Relaxed surfaces of GeS2Sn (Pmn21)

Miller indices refer to the conventional cell with roughly a = 3.9 Å, b = 10.8 Å, c = 4.3 Å. A slab's termination, or an adsorbate's site, needn't be the most stable one. Unless it was free, the lattice is the bulk crystal's, which may come from another functional.

A (010) slab (2 Ge, 4 S and 2 Sn atoms), relaxed in r2SCAN+rVV10 with the first 4 atoms held:
8
Lattice="3.7871 0 0 0 4.4412 0 0 0 22.4918" pbc="T T F"
S 1.894 0.157 9.741
Sn 0 2.838 10.127
Ge 1.894 1.693 12.722
S 0 0.14 13.014
Sn 1.894 0.605 7.17
S 0 2.375 7.556
S 1.894 2.365 15.044
Ge 0 3.93 15.318

A (120) slab (8 Ge, 16 S and 8 Sn atoms), relaxed in r2SCAN+rVV10:
32
Lattice="4.4412 0 0 0 13.1963 0 0 0 26.7257" pbc="T T F"
Ge 3.673 5.908 7.969
Sn 3.035 12.809 7.961
S 0.111 10.919 8.471
S 2.304 7.753 8.647
S 2.388 4.123 8.709
S 0.182 1.402 9.074
Sn 2.902 9.906 10.117
Sn 0.82 6.383 10.166
Ge 3.844 3.325 10.338
Ge 1.584 0.099 10.39
S 0.178 8.487 11.535
S 2.327 1.893 11.753
S 2.39 5.627 11.995
S 0.121 12.328 12.002
Sn 2.822 7.867 13.335
Ge 3.948 1.066 13.365
Sn 0.601 4.242 13.39
Ge 1.727 11.043 13.36
S 0.169 6.482 14.731
S 2.342 12.978 14.724
S 0.106 10.216 14.973
S 2.399 3.623 15.191
Ge 3.805 12.011 16.335
Ge 1.623 8.784 16.388
Sn 0.682 2.203 16.609
Sn 3.041 5.727 16.559
S 2.402 10.707 17.651
S 0.167 7.987 18.017
S 0.083 4.356 18.079
S 2.331 1.19 18.254
Ge 1.452 6.202 18.757
Sn 0.814 12.496 18.765

A (001) slab (6 Ge, 12 S and 6 Sn atoms), relaxed in r2SCAN+rVV10 with the first 10 atoms held:
24
Lattice="3.7871 0 0 0 10.8062 0 0 0 28.6784" pbc="T T F"
Sn 1.894 6.897 11.581
Ge 1.894 1.315 12.656
S 0 6.51 13.341
S 1.894 9.783 13.324
Sn 0 3.91 13.802
Ge 0 9.491 14.877
S 0 1.023 15.544
S 1.894 4.296 15.561
Sn 1.894 6.897 16.022
Ge 1.894 1.315 17.097
Sn 1.894 7.623 7.522
S 0 6.534 8.907
S 1.894 9.811 8.926
Sn 0 3.821 9.351
Ge 0 9.482 10.464
S 1.894 4.241 11.043
S 0 1.024 11.093
S 1.894 9.751 17.713
S 0 6.538 17.788
Sn 0 3.948 18.183
Ge 0 9.519 19.273
S 0 1.134 19.646
S 1.894 4.153 20.002
Ge 1.894 2.016 20.986

A (021) slab (6 Ge, 12 S and 6 Sn atoms), relaxed in r2SCAN+rVV10 with the first 8 atoms held:
24
Lattice="3.7871 0 0 0 13.9882 0 0 0 23.2333" pbc="T T F"
S 1.894 9.057 10.571
S 0 12.047 10.987
Sn 1.894 5.72 11.058
Sn 0 2.002 11.239
Ge 0 9.817 11.956
Ge 1.894 13.259 12.001
S 1.894 3.418 12.353
S 0 6.539 12.662
S 1.894 6.226 7.204
S 0 9.157 7.539
Sn 1.894 3.579 7.553
Sn 0 13.035 8.34
Ge 1.894 10.306 8.541
Ge 0 6.941 8.57
S 1.894 0.645 8.916
S 0 3.866 9.3
S 1.894 11.664 13.805
S 0 0.909 14.065
Sn 1.894 8.613 14.488
Ge 1.894 2.309 14.612
Sn 0 5.061 14.803
Ge 0 11.924 15.385
S 1.894 6.402 15.912
S 0 9.601 15.989
